Relaxed surfaces of LaHfPd6 (Fm-3m)

Miller indices refer to the conventional cell with roughly a = 8.2 Å. A slab's termination, or an adsorbate's site, needn't be the most stable one. Unless it was free, the lattice is the bulk crystal's, which may come from another functional.

A (111) slab (3 Hf, 3 La and 18 Pd atoms), relaxed in r2SCAN with the first 8 atoms held:
24
Lattice="5.7745 0 0 -2.8872 5.0008 0 0 0 27.4271" pbc="T T F"
Pd 1.444 0.833 12.535
Pd 4.331 0.833 12.535
La 0 3.334 12.535
Pd 2.887 3.334 12.535
Hf 0 0 14.892
Pd 2.887 0 14.892
Pd -1.444 2.5 14.892
Pd 1.444 2.5 14.892
La 0 0 7.568
Pd 2.887 0.032 7.968
Pd 1.472 2.484 7.968
Pd 4.303 2.484 7.968
Pd 0 1.632 10.175
Hf 2.887 1.667 10.182
Pd -1.474 4.185 10.175
Pd 1.474 4.185 10.175
Pd 0 1.669 17.239
Pd -1.442 4.167 17.239
Pd 1.442 4.167 17.239
La 2.887 1.667 17.334
Hf 0 3.334 19.418
Pd 1.413 0.816 19.627
Pd 4.362 0.816 19.627
Pd 2.887 3.37 19.627

A (110) slab (4 Hf, 4 La and 24 Pd atoms), relaxed in r2SCAN:
32
Lattice="5.7745 0 0 0 8.1663 0 0 0 27.1889" pbc="T T F"
Pd 1.437 1.852 8.055
Pd 4.337 1.852 8.055
La 2.887 4.181 8.964
Pd 0 8.043 9.279
Pd 0 4.066 9.411
Hf 2.887 0.122 9.509
Pd 1.477 6.116 10.632
Pd 4.298 6.116 10.632
Pd 1.469 2.12 10.754
Pd 4.305 2.12 10.754
La 0 0.004 12.136
Hf 0 4.134 12.139
Pd 2.887 4.141 12.086
Pd 2.887 0.009 12.198
Pd 1.443 2.061 13.593
Pd 4.331 2.061 13.593
Pd 1.444 6.144 13.596
Pd 4.331 6.144 13.596
Hf 2.887 0.051 15.05
Pd 0 4.092 14.991
Pd 0 0.058 15.103
La 2.887 4.087 15.053
Pd 1.418 6.203 16.435
Pd 4.357 6.203 16.435
Pd 1.411 2.033 16.556
Pd 4.364 2.033 16.556
Hf 0 4.205 17.68
Pd 2.887 8.15 17.778
Pd 2.887 3.96 17.91
La 0 0.097 18.225
Pd 1.45 5.935 19.134
Pd 4.324 5.935 19.134

A (331) slab (6 Hf, 6 La and 36 Pd atoms), relaxed in r2SCAN with the first 24 atoms held:
48
Lattice="5.7745 0 0 2.8872 12.5851 0 0 0 27.8176" pbc="T T F"
Pd 2.887 3.974 11.567
Hf 5.774 3.974 11.567
Pd 4.331 10.267 11.567
Pd 7.218 10.267 11.567
La 0 0 12.504
Pd 2.887 0 12.504
Pd 1.444 6.293 12.504
Pd 4.331 6.293 12.504
Pd 1.444 2.318 13.44
Pd 4.331 2.318 13.44
Hf 2.887 8.611 13.44
Pd 5.774 8.611 13.44
La 2.887 4.637 14.377
Pd 5.774 4.637 14.377
Pd 4.331 10.929 14.377
Pd 7.218 10.929 14.377
Hf 2.887 0.662 15.314
Pd 5.774 0.662 15.314
Pd 4.331 6.955 15.314
Pd 7.218 6.955 15.314
Pd 1.444 2.981 16.251
Pd 4.331 2.981 16.251
Pd 2.887 9.273 16.251
La 5.774 9.273 16.251
Pd 1.443 0.86 8.095
Pd 4.332 0.86 8.095
La 2.887 3.37 8.515
Pd 5.774 3.303 8.891
Pd 2.887 11.792 9.738
Pd 1.417 5.548 9.809
Pd 4.357 5.548 9.809
Hf 5.774 12.087 9.895
La 5.774 8.011 10.393
Pd 1.47 1.722 10.66
Pd 4.305 1.722 10.66
Pd 2.887 7.956 10.795
Hf 5.774 5.376 16.993
Pd 4.298 11.633 17.132
Pd 7.251 11.633 17.132
Pd 2.887 5.256 17.201
Pd 2.887 1.258 17.963
Pd 4.311 7.522 18.092
Pd 7.238 7.522 18.092
La 5.774 1.463 18.337
Hf 2.887 9.913 18.815
Pd 5.774 9.755 19.04
Pd 4.332 11.953 19.798
Pd 7.217 11.953 19.798

A (100) slab (3 Hf, 3 La and 18 Pd atoms), relaxed in r2SCAN:
24
Lattice="5.7745 0 0 0 5.7745 0 0 0 27.8895" pbc="T T F"
Pd 4.704 1.376 8.091
Pd 4.704 4.398 8.091
La 2.614 2.887 9.388
Pd 2.825 0 9.881
Pd 5.687 2.887 10.049
Hf 5.734 0 10.084
Pd 1.452 1.475 11.893
Pd 4.231 1.471 11.914
Pd 1.452 4.3 11.893
Pd 4.231 4.303 11.914
Pd 2.829 0 13.945
La 5.719 0 13.945
Hf 2.842 2.887 13.945
Pd 5.749 2.887 13.945
Pd 1.452 1.475 15.996
Pd 4.231 1.471 15.976
Pd 1.452 4.3 15.996
Pd 4.231 4.303 15.976
Hf 5.734 0 17.806
Pd 5.687 2.887 17.84
Pd 2.825 0 18.008
La 2.614 2.887 18.501
Pd 4.704 1.376 19.798
Pd 4.704 4.398 19.798
